Relaxed point defects in In2VAsO8 (Amm2)

Each is one defect in a periodic cell, named by the atoms that it adds and removes. Nearby atoms may have rearranged, and its site needn't be the most stable one. Unless it was free, the lattice is the bulk crystal's, which may come from another functional.

One O vacancy (As8In16O63V8), relaxed in r2SCAN:
95
Lattice="0 -11.3181 0 6.7515 5.659 -8.3817 0 0 16.7634" pbc="T T T"
O 5.35 -5.659 -6.288
O 5.381 0 -6.341
V 6.73 -5.659 -5.359
V 6.732 0 -5.372
O 6.732 -4.205 -4.367
O 6.729 -1.465 -4.387
O 6.729 1.465 -4.387
O 6.732 4.205 -4.367
In 5.055 -2.835 -4.176
In 5.055 2.835 -4.176
O 3.363 -1.403 -3.95
O 3.363 1.403 -3.95
O 3.357 -7.063 -3.95
O 3.357 -4.255 -3.95
As 3.365 -5.659 -2.944
As 3.367 0 -2.945
O 1.955 -5.659 -2.062
O 4.794 -5.659 -2.081
O 5.385 -2.852 -2.081
O 1.948 0 -2.076
O 4.794 0 -2.086
O 5.385 2.852 -2.081
In 1.69 -5.659 0.023
In 5.072 -5.659 0.005
In 1.68 0 0.012
In 5.074 0 -0.003
O 3.394 -7.09 0.234
O 3.394 -4.228 0.234
O 3.381 -1.428 0.227
O 3.381 1.428 0.227
As 3.376 -2.825 1.244
As 3.376 2.825 1.244
O 1.931 -8.482 2.071
O 1.376 -5.659 2.11
O 5.382 -5.659 2.091
O 1.931 -2.836 2.071
O 4.775 -2.817 2.142
O 1.354 0 2.096
O 5.385 0 2.08
O 4.775 2.817 2.142
V 6.681 -5.659 3.125
O 6.746 -1.453 4.015
O 6.746 1.453 4.015
O 6.659 -4.181 4.072
O 6.659 4.181 4.072
In 1.676 -8.488 4.161
In 1.676 -2.83 4.161
In 5.002 -2.73 4.25
In 5.002 2.73 4.25
O 3.359 -7.057 4.428
O 3.359 -4.262 4.428
O 3.293 -1.399 4.476
O 3.293 1.399 4.476
As 3.357 -5.659 5.432
As 3.118 0 5.606
O 1.374 -8.541 6.272
O 1.936 -5.659 6.307
O 4.769 -5.659 6.317
O 1.374 -2.777 6.272
O 5.363 -2.818 6.333
O 4.69 0 6.286
O 5.363 2.818 6.333
V 0.015 -8.505 7.221
V 0.015 -2.813 7.221
O 0.044 -9.979 8.205
O 0.008 -7.038 8.189
O 0.008 -4.28 8.189
O 6.749 -4.294 8.218
O 0.044 -1.339 8.205
O 6.749 4.294 8.218
In 5.078 0 8.317
In 1.676 -5.659 8.388
In 5.067 -5.659 8.386
O 3.358 -7.098 8.621
O 3.358 -4.22 8.621
O 3.325 -1.418 8.627
In 1.67 0 8.608
O 3.325 1.418 8.627
As 3.346 -8.487 9.637
As 3.346 -2.831 9.637
O 1.922 -8.503 10.502
O 1.379 -5.659 10.477
O 1.922 -2.815 10.502
O 4.767 -2.817 10.498
O 4.767 2.817 10.498
O 1.372 0 10.662
V 0 -5.659 11.408
In 1.64 -8.509 12.589
In 1.64 -2.809 12.589
O 1.37 -8.495 14.674
O 1.37 -2.823 14.674
V 0.001 -8.491 15.62
V 0.001 -2.827 15.62
O 0.013 -7.027 16.594
O 0.013 -4.291 16.594
